Relaxed structures from a DFT study of SiH3F adsorbed on Si-terminated NiSi2(111)

They can include metastable forms and reference structures, such as a clean host or a free molecule. Learned potentials proposed many of the starting structures, and made any amorphous part.

A slab (FH3Ni36Si73), relaxed in rev-vdW-DF2 with the first 54 atoms held:
113
Lattice="11.5344 0 0 -5.7672 9.9891 0 0 0 30" pbc="T T F"
Si 0 2.22 6
Si 3.845 2.22 6
Si 7.69 2.22 6
Si -1.922 5.55 6
Si 1.922 5.55 6
Si 5.767 5.55 6
Si -3.845 8.879 6
Si 0 8.879 6
Si 3.845 8.879 6
Ni 1.922 1.11 6.785
Ni 5.767 1.11 6.785
Ni 9.612 1.11 6.785
Ni 0 4.44 6.785
Ni 3.845 4.44 6.785
Ni 7.69 4.44 6.785
Ni -1.922 7.769 6.785
Ni 1.922 7.769 6.785
Ni 5.767 7.769 6.785
Si 0 0 7.57
Si 3.845 0 7.57
Si 7.69 0 7.57
Si -1.922 3.33 7.57
Si 1.922 3.33 7.57
Si 5.767 3.33 7.57
Si -3.845 6.659 7.57
Si 0 6.659 7.57
Si 3.845 6.659 7.57
Si 1.922 1.11 9.139
Si 5.767 1.11 9.139
Si 9.612 1.11 9.139
Si 0 4.44 9.139
Si 3.845 4.44 9.139
Si 7.69 4.44 9.139
Si -1.922 7.769 9.139
Si 1.922 7.769 9.139
Si 5.767 7.769 9.139
Ni 0 0 9.924
Ni 3.845 0 9.924
Ni 7.69 0 9.924
Ni -1.922 3.33 9.924
Ni 1.922 3.33 9.924
Ni 5.767 3.33 9.924
Ni -3.845 6.659 9.924
Ni 0 6.659 9.924
Ni 3.845 6.659 9.924
Si 0 2.22 10.709
Si 3.845 2.22 10.709
Si 7.69 2.22 10.709
Si -1.922 5.55 10.709
Si 1.922 5.55 10.709
Si 5.767 5.55 10.709
Si -3.845 8.879 10.709
Si 0 8.879 10.709
Si 3.845 8.879 10.709
Si -1.889 3.31 12.271
Si 1.956 3.311 12.271
Si 5.802 3.311 12.271
Si -3.811 6.639 12.271
Si 0.034 6.64 12.271
Si 3.879 6.64 12.271
Si -5.734 9.969 12.271
Si -1.888 9.969 12.271
Si 1.956 9.97 12.271
Ni 0.036 2.199 13.063
Ni 3.883 2.199 13.063
Ni 7.726 2.199 13.065
Ni -1.886 5.528 13.065
Ni 1.959 5.529 13.064
Ni 5.804 5.528 13.066
Ni -3.808 8.857 13.063
Ni 0.036 8.858 13.065
Ni 3.881 8.858 13.065
Si 1.961 1.087 13.846
Si 5.807 1.088 13.851
Si 9.651 1.088 13.851
Si 0.039 4.417 13.851
Si 3.884 4.417 13.852
Si 7.729 4.417 13.853
Si -1.884 7.746 13.851
Si 1.961 7.747 13.851
Si 5.806 7.747 13.852
Si 0.053 2.189 15.443
Si 3.901 2.188 15.441
Si 7.745 2.189 15.445
Si -1.868 5.517 15.444
Si 1.978 5.519 15.443
Si 5.822 5.518 15.445
Si -3.79 8.846 15.441
Si 0.055 8.847 15.444
Si 3.899 8.847 15.443
Ni 1.977 1.078 16.149
Ni 5.823 1.079 16.159
Ni 9.667 1.078 16.157
Ni 0.055 4.408 16.157
Ni 3.9 4.407 16.159
Ni 7.745 4.407 16.161
Ni -1.868 7.737 16.159
Ni 1.977 7.738 16.159
Ni 5.823 7.738 16.16
Si -1.865 3.297 16.888
Si 1.975 3.297 16.878
Si 5.822 3.298 16.885
Si -3.79 6.628 16.885
Si 0.055 6.627 16.884
Si 3.9 6.628 16.884
Si -5.713 9.96 16.879
Si -1.869 9.958 16.878
Si 1.978 9.958 16.884
H 3.197 1.825 19.802
F 0.677 1.864 19.791
H -3.795 9.692 19.834
Si 2.002 1.107 20.326
H 1.966 1.151 21.813

A slab (FH3Ni36Si73), relaxed in rev-vdW-DF2 with the first 54 atoms held:
113
Lattice="11.5344 0 0 -5.7672 9.9891 0 0 0 30" pbc="T T F"
Si 0 2.22 6
Si 3.845 2.22 6
Si 7.69 2.22 6
Si -1.922 5.55 6
Si 1.922 5.55 6
Si 5.767 5.55 6
Si -3.845 8.879 6
Si 0 8.879 6
Si 3.845 8.879 6
Ni 1.922 1.11 6.785
Ni 5.767 1.11 6.785
Ni 9.612 1.11 6.785
Ni 0 4.44 6.785
Ni 3.845 4.44 6.785
Ni 7.69 4.44 6.785
Ni -1.922 7.769 6.785
Ni 1.922 7.769 6.785
Ni 5.767 7.769 6.785
Si 0 0 7.57
Si 3.845 0 7.57
Si 7.69 0 7.57
Si -1.922 3.33 7.57
Si 1.922 3.33 7.57
Si 5.767 3.33 7.57
Si -3.845 6.659 7.57
Si 0 6.659 7.57
Si 3.845 6.659 7.57
Si 1.922 1.11 9.139
Si 5.767 1.11 9.139
Si 9.612 1.11 9.139
Si 0 4.44 9.139
Si 3.845 4.44 9.139
Si 7.69 4.44 9.139
Si -1.922 7.769 9.139
Si 1.922 7.769 9.139
Si 5.767 7.769 9.139
Ni 0 0 9.924
Ni 3.845 0 9.924
Ni 7.69 0 9.924
Ni -1.922 3.33 9.924
Ni 1.922 3.33 9.924
Ni 5.767 3.33 9.924
Ni -3.845 6.659 9.924
Ni 0 6.659 9.924
Ni 3.845 6.659 9.924
Si 0 2.22 10.709
Si 3.845 2.22 10.709
Si 7.69 2.22 10.709
Si -1.922 5.55 10.709
Si 1.922 5.55 10.709
Si 5.767 5.55 10.709
Si -3.845 8.879 10.709
Si 0 8.879 10.709
Si 3.845 8.879 10.709
Si -1.888 3.309 12.271
Si 1.957 3.309 12.271
Si 5.801 3.31 12.271
Si -3.811 6.64 12.271
Si 0.034 6.639 12.271
Si 3.88 6.639 12.271
Si -5.732 9.969 12.271
Si -1.889 9.969 12.271
Si 1.957 9.969 12.271
Ni 0.037 2.198 13.066
Ni 3.882 2.198 13.066
Ni 7.727 2.198 13.064
Ni -1.885 5.528 13.064
Ni 1.96 5.527 13.063
Ni 5.804 5.528 13.064
Ni -3.808 8.858 13.066
Ni 0.036 8.858 13.063
Ni 3.883 8.858 13.063
Si 1.962 7.746 13.847
Si 1.962 1.087 13.854
Si 5.807 1.087 13.852
Si 9.652 1.087 13.852
Si 0.039 4.417 13.851
Si 3.884 4.417 13.851
Si 7.729 4.417 13.851
Si -1.883 7.746 13.851
Si 5.807 7.746 13.851
Si 0.056 2.187 15.445
Si 3.9 2.187 15.445
Si 7.745 2.189 15.443
Si -1.868 5.516 15.443
Si 1.978 5.515 15.441
Si 5.824 5.516 15.443
Si -3.789 8.848 15.445
Si 0.054 8.848 15.441
Si 3.902 8.848 15.441
Ni 1.978 1.077 16.161
Ni 5.823 1.077 16.159
Ni 9.668 1.077 16.159
Ni 0.056 4.407 16.159
Ni 3.9 4.407 16.159
Ni 7.745 4.407 16.159
Ni -1.867 7.737 16.159
Ni 1.978 7.737 16.152
Ni 5.823 7.737 16.159
Si -1.867 3.297 16.886
Si 1.978 3.298 16.887
Si 5.823 3.297 16.886
Si -3.789 6.627 16.886
Si 0.056 6.627 16.875
Si 3.9 6.627 16.876
Si -5.712 9.956 16.887
Si -1.866 9.956 16.887
Si 1.978 9.956 16.876
H 1.959 6.31 19.605
H 0.732 8.436 19.608
H 3.186 8.436 19.617
Si 1.957 7.726 20.074
F 1.951 7.72 21.687

A slab (FH3Ni36Si73), relaxed in rev-vdW-DF2 with the first 54 atoms held:
113
Lattice="11.5344 0 0 -5.7672 9.9891 0 0 0 30" pbc="T T F"
Si 0 2.22 6
Si 3.845 2.22 6
Si 7.69 2.22 6
Si -1.922 5.55 6
Si 1.922 5.55 6
Si 5.767 5.55 6
Si -3.845 8.879 6
Si 0 8.879 6
Si 3.845 8.879 6
Ni 1.922 1.11 6.785
Ni 5.767 1.11 6.785
Ni 9.612 1.11 6.785
Ni 0 4.44 6.785
Ni 3.845 4.44 6.785
Ni 7.69 4.44 6.785
Ni -1.922 7.769 6.785
Ni 1.922 7.769 6.785
Ni 5.767 7.769 6.785
Si 0 0 7.57
Si 3.845 0 7.57
Si 7.69 0 7.57
Si -1.922 3.33 7.57
Si 1.922 3.33 7.57
Si 5.767 3.33 7.57
Si -3.845 6.659 7.57
Si 0 6.659 7.57
Si 3.845 6.659 7.57
Si 1.922 1.11 9.139
Si 5.767 1.11 9.139
Si 9.612 1.11 9.139
Si 0 4.44 9.139
Si 3.845 4.44 9.139
Si 7.69 4.44 9.139
Si -1.922 7.769 9.139
Si 1.922 7.769 9.139
Si 5.767 7.769 9.139
Ni 0 0 9.924
Ni 3.845 0 9.924
Ni 7.69 0 9.924
Ni -1.922 3.33 9.924
Ni 1.922 3.33 9.924
Ni 5.767 3.33 9.924
Ni -3.845 6.659 9.924
Ni 0 6.659 9.924
Ni 3.845 6.659 9.924
Si 0 2.22 10.709
Si 3.845 2.22 10.709
Si 7.69 2.22 10.709
Si -1.922 5.55 10.709
Si 1.922 5.55 10.709
Si 5.767 5.55 10.709
Si -3.845 8.879 10.709
Si 0 8.879 10.709
Si 3.845 8.879 10.709
Si -1.889 3.31 12.271
Si 1.957 3.31 12.271
Si 5.801 3.311 12.271
Si -3.811 6.64 12.271
Si 0.034 6.64 12.271
Si 3.879 6.639 12.271
Si -5.733 9.969 12.271
Si -1.888 9.97 12.271
Si 1.956 9.969 12.271
Ni 0.037 2.199 13.063
Ni 3.882 2.199 13.065
Ni 7.725 2.199 13.063
Ni -1.886 5.529 13.065
Ni 1.959 5.528 13.065
Ni 5.804 5.528 13.066
Ni -3.808 8.858 13.064
Ni 0.037 8.858 13.066
Ni 3.881 8.857 13.063
Si 9.651 1.087 13.847
Si 1.961 1.088 13.851
Si 5.806 1.088 13.851
Si 0.039 4.417 13.851
Si 3.884 4.417 13.853
Si 7.729 4.417 13.852
Si -1.883 7.747 13.851
Si 1.962 7.746 13.852
Si 5.806 7.747 13.852
Si 0.056 2.189 15.443
Si 3.9 2.189 15.444
Si 7.744 2.188 15.441
Si -1.867 5.518 15.443
Si 1.978 5.517 15.445
Si 5.822 5.517 15.445
Si -3.789 8.847 15.443
Si 0.055 8.847 15.444
Si 3.9 8.846 15.441
Ni 9.668 1.078 16.15
Ni 1.978 1.078 16.157
Ni 5.822 1.079 16.159
Ni 0.056 4.408 16.157
Ni 3.9 4.407 16.161
Ni 7.745 4.407 16.16
Ni -1.867 7.737 16.159
Ni 1.978 7.737 16.159
Ni 5.823 7.738 16.159
Si -1.865 3.297 16.879
Si 1.975 3.296 16.888
Si 5.823 3.298 16.885
Si -3.79 6.628 16.884
Si 0.055 6.627 16.884
Si 3.9 6.628 16.885
Si -5.711 9.96 16.878
Si -1.868 9.958 16.884
Si 1.978 9.958 16.878
F -0.537 1.823 19.798
H 8.478 1.766 19.834
H 3.95 9.641 19.803
Si 9.682 1.044 20.329
H 9.733 1.052 21.815

A slab (FH3Ni36Si73), relaxed in rev-vdW-DF2 with the first 54 atoms held:
113
Lattice="11.5344 0 0 -5.7672 9.9891 0 0 0 30" pbc="T T F"
Si 0 2.22 6
Si 3.845 2.22 6
Si 7.69 2.22 6
Si -1.922 5.55 6
Si 1.922 5.55 6
Si 5.767 5.55 6
Si -3.845 8.879 6
Si 0 8.879 6
Si 3.845 8.879 6
Ni 1.922 1.11 6.785
Ni 5.767 1.11 6.785
Ni 9.612 1.11 6.785
Ni 0 4.44 6.785
Ni 3.845 4.44 6.785
Ni 7.69 4.44 6.785
Ni -1.922 7.769 6.785
Ni 1.922 7.769 6.785
Ni 5.767 7.769 6.785
Si 0 0 7.57
Si 3.845 0 7.57
Si 7.69 0 7.57
Si -1.922 3.33 7.57
Si 1.922 3.33 7.57
Si 5.767 3.33 7.57
Si -3.845 6.659 7.57
Si 0 6.659 7.57
Si 3.845 6.659 7.57
Si 1.922 1.11 9.139
Si 5.767 1.11 9.139
Si 9.612 1.11 9.139
Si 0 4.44 9.139
Si 3.845 4.44 9.139
Si 7.69 4.44 9.139
Si -1.922 7.769 9.139
Si 1.922 7.769 9.139
Si 5.767 7.769 9.139
Ni 0 0 9.924
Ni 3.845 0 9.924
Ni 7.69 0 9.924
Ni -1.922 3.33 9.924
Ni 1.922 3.33 9.924
Ni 5.767 3.33 9.924
Ni -3.845 6.659 9.924
Ni 0 6.659 9.924
Ni 3.845 6.659 9.924
Si 0 2.22 10.709
Si 3.845 2.22 10.709
Si 7.69 2.22 10.709
Si -1.922 5.55 10.709
Si 1.922 5.55 10.709
Si 5.767 5.55 10.709
Si -3.845 8.879 10.709
Si 0 8.879 10.709
Si 3.845 8.879 10.709
Si -1.889 3.31 12.272
Si 1.956 3.31 12.272
Si 5.8 3.31 12.272
Si -3.812 6.64 12.272
Si 0.033 6.64 12.272
Si 3.878 6.64 12.269
Si -5.734 9.969 12.271
Si -1.889 9.97 12.272
Si 1.955 9.97 12.272
Ni 0.037 2.199 13.064
Ni 3.881 2.199 13.066
Ni 7.725 2.199 13.064
Ni -1.887 5.529 13.064
Ni 1.96 5.529 13.062
Ni 5.802 5.529 13.063
Ni -3.809 8.858 13.066
Ni 0.037 8.858 13.066
Ni 3.881 8.857 13.062
Si 9.65 1.086 13.846
Si 0.04 4.418 13.847
Si 7.726 4.418 13.847
Si 1.961 1.088 13.854
Si 5.805 1.087 13.853
Si 3.883 4.418 13.853
Si -1.884 7.748 13.853
Si 1.961 7.747 13.852
Si 5.805 7.747 13.853
Si 0.053 2.189 15.444
Si 3.898 2.189 15.446
Si 7.743 2.189 15.444
Si -1.869 5.518 15.444
Si 1.978 5.52 15.441
Si 5.818 5.52 15.442
Si -3.791 8.848 15.446
Si 0.054 8.848 15.446
Si 3.898 8.846 15.441
Ni 9.665 1.075 16.148
Ni 0.057 4.411 16.148
Ni 1.976 1.079 16.16
Ni 5.821 1.079 16.16
Ni 3.898 4.409 16.16
Ni 7.739 4.411 16.151
Ni -1.869 7.738 16.16
Ni 1.976 7.738 16.159
Ni 5.821 7.738 16.16
Si -1.871 3.3 16.872
Si 1.974 3.301 16.886
Si 5.821 3.3 16.885
Si -3.792 6.627 16.884
Si 0.054 6.626 16.885
Si 3.898 6.629 16.885
Si -5.716 9.958 16.886
Si -1.869 9.958 16.887
Si 1.978 9.958 16.885
H -0.255 2.34 19.448
H 8.855 2.332 19.852
H -1.437 4.454 19.862
Si -1.384 2.997 20.168
F -1.116 2.832 21.752

A slab (FH3Ni36Si73), relaxed in rev-vdW-DF2 with the first 54 atoms held:
113
Lattice="11.5344 0 0 -5.7672 9.9891 0 0 0 30" pbc="T T F"
Si 0 2.22 6
Si 3.845 2.22 6
Si 7.69 2.22 6
Si -1.922 5.55 6
Si 1.922 5.55 6
Si 5.767 5.55 6
Si -3.845 8.879 6
Si 0 8.879 6
Si 3.845 8.879 6
Ni 1.922 1.11 6.785
Ni 5.767 1.11 6.785
Ni 9.612 1.11 6.785
Ni 0 4.44 6.785
Ni 3.845 4.44 6.785
Ni 7.69 4.44 6.785
Ni -1.922 7.769 6.785
Ni 1.922 7.769 6.785
Ni 5.767 7.769 6.785
Si 0 0 7.57
Si 3.845 0 7.57
Si 7.69 0 7.57
Si -1.922 3.33 7.57
Si 1.922 3.33 7.57
Si 5.767 3.33 7.57
Si -3.845 6.659 7.57
Si 0 6.659 7.57
Si 3.845 6.659 7.57
Si 1.922 1.11 9.139
Si 5.767 1.11 9.139
Si 9.612 1.11 9.139
Si 0 4.44 9.139
Si 3.845 4.44 9.139
Si 7.69 4.44 9.139
Si -1.922 7.769 9.139
Si 1.922 7.769 9.139
Si 5.767 7.769 9.139
Ni 0 0 9.924
Ni 3.845 0 9.924
Ni 7.69 0 9.924
Ni -1.922 3.33 9.924
Ni 1.922 3.33 9.924
Ni 5.767 3.33 9.924
Ni -3.845 6.659 9.924
Ni 0 6.659 9.924
Ni 3.845 6.659 9.924
Si 0 2.22 10.709
Si 3.845 2.22 10.709
Si 7.69 2.22 10.709
Si -1.922 5.55 10.709
Si 1.922 5.55 10.709
Si 5.767 5.55 10.709
Si -3.845 8.879 10.709
Si 0 8.879 10.709
Si 3.845 8.879 10.709
Si -1.888 3.31 12.271
Si 1.957 3.31 12.271
Si 5.802 3.31 12.271
Si -3.811 6.64 12.271
Si 0.034 6.64 12.271
Si 3.88 6.64 12.271
Si -5.733 9.969 12.271
Si -1.888 9.969 12.271
Si 1.957 9.969 12.271
Ni 0.037 2.197 13.063
Ni 3.882 2.198 13.064
Ni 7.727 2.199 13.066
Ni -1.887 5.529 13.063
Ni 1.96 5.528 13.063
Ni 5.804 5.528 13.065
Ni -3.808 8.858 13.066
Ni 0.037 8.858 13.064
Ni 3.882 8.858 13.065
Si 0.039 4.417 13.846
Si 1.962 1.087 13.851
Si 5.807 1.087 13.851
Si 9.652 1.087 13.852
Si 3.884 4.417 13.851
Si 7.729 4.417 13.851
Si -1.883 7.746 13.852
Si 1.962 7.746 13.851
Si 5.807 7.746 13.853
Si 0.056 2.187 15.441
Si 3.901 2.187 15.443
Si 7.746 2.188 15.444
Si -1.867 5.518 15.441
Si 1.98 5.518 15.443
Si 5.823 5.518 15.444
Si -3.789 8.847 15.445
Si 0.056 8.848 15.443
Si 3.901 8.847 15.444
Ni 0.057 4.407 16.149
Ni 1.979 1.078 16.159
Ni 5.824 1.078 16.159
Ni 9.669 1.077 16.159
Ni 3.901 4.407 16.157
Ni 7.745 4.408 16.159
Ni -1.866 7.737 16.159
Ni 1.979 7.737 16.157
Ni 5.823 7.737 16.161
Si -1.866 3.298 16.878
Si 1.979 3.3 16.878
Si 5.823 3.298 16.884
Si -3.789 6.627 16.885
Si 0.058 6.627 16.878
Si 3.898 6.626 16.888
Si -5.711 9.958 16.885
Si -1.866 9.957 16.884
Si 1.979 9.956 16.884
H 0.083 3.006 19.813
H -1.13 5.135 19.819
F 1.391 5.16 19.793
Si 0.064 4.403 20.326
H 0.11 4.425 21.812
